Relaxed structures from a DFT study of the gas-phase insertion Ni(tmeda)Cl2 + SiH2 → Ni(SiH2Cl)(tmeda)Cl; tmeda: tetramethylethylenediamine

They can include metastable forms and fragments. Learned potentials proposed many of the starting structures.

A free molecule (6 C, 2 Cl, 18 H, 2 N, 1 Ni and 1 Si atoms, singlet), relaxed in ωB97X-D3(BJ):
30
pbc="F F F"
Ni -0.535 0.3 -0.916
C 2.285 -0.395 -1.27
H 3.363 -0.327 -1.032
H 2.12 -0.141 -2.325
H 1.949 -1.429 -1.116
N 1.503 0.53 -0.436
C 1.963 1.907 -0.662
H 3.016 2.03 -0.347
H 1.863 2.147 -1.727
H 1.33 2.604 -0.094
C 1.584 0.179 0.99
H 1.303 1.066 1.575
H 2.614 -0.093 1.286
C 0.627 -0.959 1.277
H 0.622 -1.217 2.351
H 0.942 -1.857 0.728
N -0.745 -0.618 0.824
C -1.394 0.29 1.794
H -2.414 0.503 1.454
H -1.43 -0.179 2.794
H -0.84 1.235 1.857
C -1.52 -1.875 0.737
H -2.558 -1.65 0.474
H -1.495 -2.405 1.707
H -1.082 -2.517 -0.039
Cl -0.329 1.088 -2.905
Si -2.601 0.453 -1.715
H -3.018 1.826 -2.084
H -2.916 -0.484 -2.823
Cl -4.208 -0.009 -0.355

A free molecule (6 C, 2 Cl, 18 H, 2 N, 1 Ni and 1 Si atoms, triplet), relaxed in ωB97X-D3(BJ):
30
pbc="F F F"
Ni -0.576 0.948 0.779
C -0.884 -1.711 1.989
H -1.914 -1.59 1.631
H -0.815 -1.231 2.974
H -0.638 -2.784 2.089
N 0.047 -1.044 1.061
C 1.418 -1.141 1.589
H 1.48 -0.599 2.542
H 1.695 -2.198 1.754
H 2.129 -0.682 0.893
C -0.039 -1.639 -0.29
H 0.601 -2.536 -0.364
H -1.074 -1.969 -0.449
C 0.355 -0.624 -1.354
H 0.294 -1.082 -2.359
H 1.391 -0.293 -1.196
N -0.505 0.573 -1.271
C -1.873 0.303 -1.753
H -2.474 1.214 -1.645
H -1.855 -0.01 -2.813
H -2.356 -0.47 -1.145
C 0.066 1.685 -2.049
H -0.537 2.588 -1.881
H 1.095 1.877 -1.724
H 0.064 1.448 -3.129
Cl -2.672 1.202 1.442
Si 1.353 2.229 1.189
H 1.259 3.686 0.869
H 1.904 2.187 2.58
Cl 3.063 1.66 0.042

The reactants' complex (6 C, 2 Cl, 18 H, 2 N, 1 Ni and 1 Si atoms, triplet), relaxed in ωB97X-D3(BJ):
30
pbc="F F F"
Ni -0.038 1.175 0.595
C 2.447 0.124 -0.462
H 2.595 -0.297 0.539
H 3.053 -0.428 -1.203
H 2.766 1.173 -0.43
N 1.017 0.063 -0.828
C 0.845 0.572 -2.2
H -0.223 0.596 -2.456
H 1.387 -0.064 -2.923
H 1.226 1.599 -2.254
C 0.515 -1.328 -0.727
H 1.316 -2.045 -0.976
H -0.275 -1.462 -1.478
C -0.032 -1.615 0.662
H 0.764 -1.51 1.413
H -0.419 -2.651 0.71
N -1.088 -0.645 1.014
C -1.455 -0.788 2.434
H -2.186 -0.01 2.696
H -0.565 -0.65 3.057
H -1.905 -1.781 2.619
C -2.296 -0.842 0.196
H -3.066 -0.13 0.515
H -2.094 -0.652 -0.865
H -2.682 -1.871 0.317
Cl -1.793 2.23 -0.603
Cl 1.215 1.089 2.46
Si -0.181 3.85 -0.345
H 0.765 2.718 0.26
H 0.384 3.578 -1.735
